Ba4S3O (C2/m)

Ba4S3O was modelled from RaO (P63/mmc; itself a constructed crystal) by replacing 75% of the O by S in an ordered pattern, then replacing Ra by Ba.

We optimised the atoms and lattice with plane-wave r2SCAN in our DFT code, keeping the symmetry. We then ran the hybrid HSE06 (our DFT code) on the result. For comparison we relaxed it with PBEsol (our DFT code).

Computing times, on virtual CPUs of a shared Intel Xeon server
Method | k-points | One run
r2SCAN (our DFT code) | 6×4×6 | 3.1 min on 1 CPU
PBEsol (our DFT code) | 6×4×6 | 2.4 min on 1 CPU
TASK (VASP) | 6×4×6 | not given
r2SCAN+rVV10 (our DFT code) | 6×4×6 | 2.4 min on 1 CPU
HSE06 (our DFT code) | 3×2×3 | 2.9 min on 1 CPU
DD-PBE0 (VASP) | 3×2×3 | not given
One run is the wall time to compute the 8-atom cell from scratch, at fixed geometry with those k-points, plus any analysis of its bands, orbitals and charges, which differs between methods. One run of DD-PBE0 (VASP) leaves out the run for its permittivity.

The formation energy's elemental references include the S8 molecule.

The crystal is monoclinic (C2/m). Its primitive cell in JSON:
{"lattice_angstrom": [[-4.2381, 0.0, 0.0], [0.0, 7.4034, 0.0354], [2.1191, -3.737, -7.5171]], "species": ["S", "S", "S", "O", "Ba", "Ba", "Ba", "Ba"], "fractional": [[0.0026, 0.9989, 0.0052], [0.4974, 0.5011, 0.9948], [0.25, 0.25, 0.5], [0.75, 0.75, 0.5], [0.8706, 0.1849, 0.7411], [0.3643, 0.7152, 0.7287], [0.1357, 0.7848, 0.2713], [0.6294, 0.3151, 0.2589]]}

Property | r2SCAN | HSE06 | PBEsol
Band gap (eV) | 2.25 | 2.87 | 1.77
Formation energy (eV/atom) | −2.379 | n/a | −2.146
Volume per atom (Å³) | 29.41 | n/a | 28.09
Bulk modulus (GPa) | n/a | n/a | 47
Harmonic-mean electron mass (m_e) | 0.598 | n/a | 0.549

In r2SCAN the gap is indirect; the valence edge is mainly S p and O p; the conduction edge is mainly Ba d.

At 0 K, r2SCAN finds it unstable, with imaginary vibration at the zone centre (down to 51i cm⁻¹).